Relaxed point defects in Lu3Si2 (P4/mbm)

Each is one defect in a periodic cell, named by the atoms that it adds and removes. Nearby atoms may have rearranged, and its site needn't be the most stable one. Unless it was free, the lattice is the bulk crystal's, which may come from another functional.

One interstitial N atom (Lu36NSi24, net moment 3.5 μB), relaxed in r2SCAN with the lattice free:
61
Lattice="-7.2483 -7.2483 0 -7.2483 7.2483 0 0 0 -12.3808" pbc="T T T"
Lu -7.253 -7.23 -12.359
Lu -10.877 -3.606 -12.354
Lu -7.253 0.018 -12.359
Lu -8.505 -4.868 -10.318
N -3.629 -3.606 -10.318
Lu -5.817 -2.428 -10.318
Lu -2.451 -1.418 -10.318
Lu -9.615 -1.234 -10.318
Lu -4.891 1.271 -10.318
Lu -12.055 1.455 -10.318
Lu -8.689 2.465 -10.318
Lu -6.001 4.905 -10.318
Lu -7.253 -7.23 -8.277
Lu -10.877 -3.606 -8.281
Si -8.109 -2.734 -8.253
Si -11.749 -0.838 -8.253
Lu -7.253 0.018 -8.277
Si -2.756 0.875 -8.253
Si -6.396 2.77 -8.253
Si -6.41 -4.48 -8.213
Lu -3.629 -3.606 -8.152
Si -4.503 -0.824 -8.213
Si -10.003 0.861 -8.213
Si -8.095 4.517 -8.213
Lu -8.532 -4.877 -6.197
Lu -6.003 -2.318 -6.171
Lu -9.606 -1.261 -6.197
Lu -2.34 -1.232 -6.171
Lu -12.165 1.268 -6.171
Lu -4.9 1.298 -6.197
Lu -8.503 2.354 -6.171
Lu -5.973 4.914 -6.197
Lu -7.253 -7.23 -4.127
Si -6.395 -4.468 -4.127
Lu -10.877 -3.606 -4.127
Lu -3.629 -3.606 -4.127
Si -8.126 -2.739 -4.127
Si -11.743 -0.855 -4.127
Si -4.491 -0.84 -4.127
Lu -7.253 0.018 -4.127
Si -10.014 0.877 -4.127
Si -2.762 0.892 -4.127
Si -6.38 2.776 -4.127
Si -8.111 4.505 -4.127
Lu -8.532 -4.877 -2.058
Lu -6.003 -2.318 -2.083
Lu -9.606 -1.261 -2.058
Lu -2.34 -1.232 -2.083
Lu -12.165 1.268 -2.083
Lu -4.899 1.298 -2.058
Lu -8.503 2.354 -2.083
Lu -5.973 4.914 -2.058
Lu -3.629 -3.606 -0.103
Si -6.41 -4.48 -0.042
Si -8.109 -2.734 -0.001
Si -11.749 -0.838 -0.001
Si -4.503 -0.824 -0.042
Si -10.003 0.861 -0.042
Si -2.756 0.875 -0.001
Si -6.396 2.77 -0.001
Si -8.095 4.517 -0.042
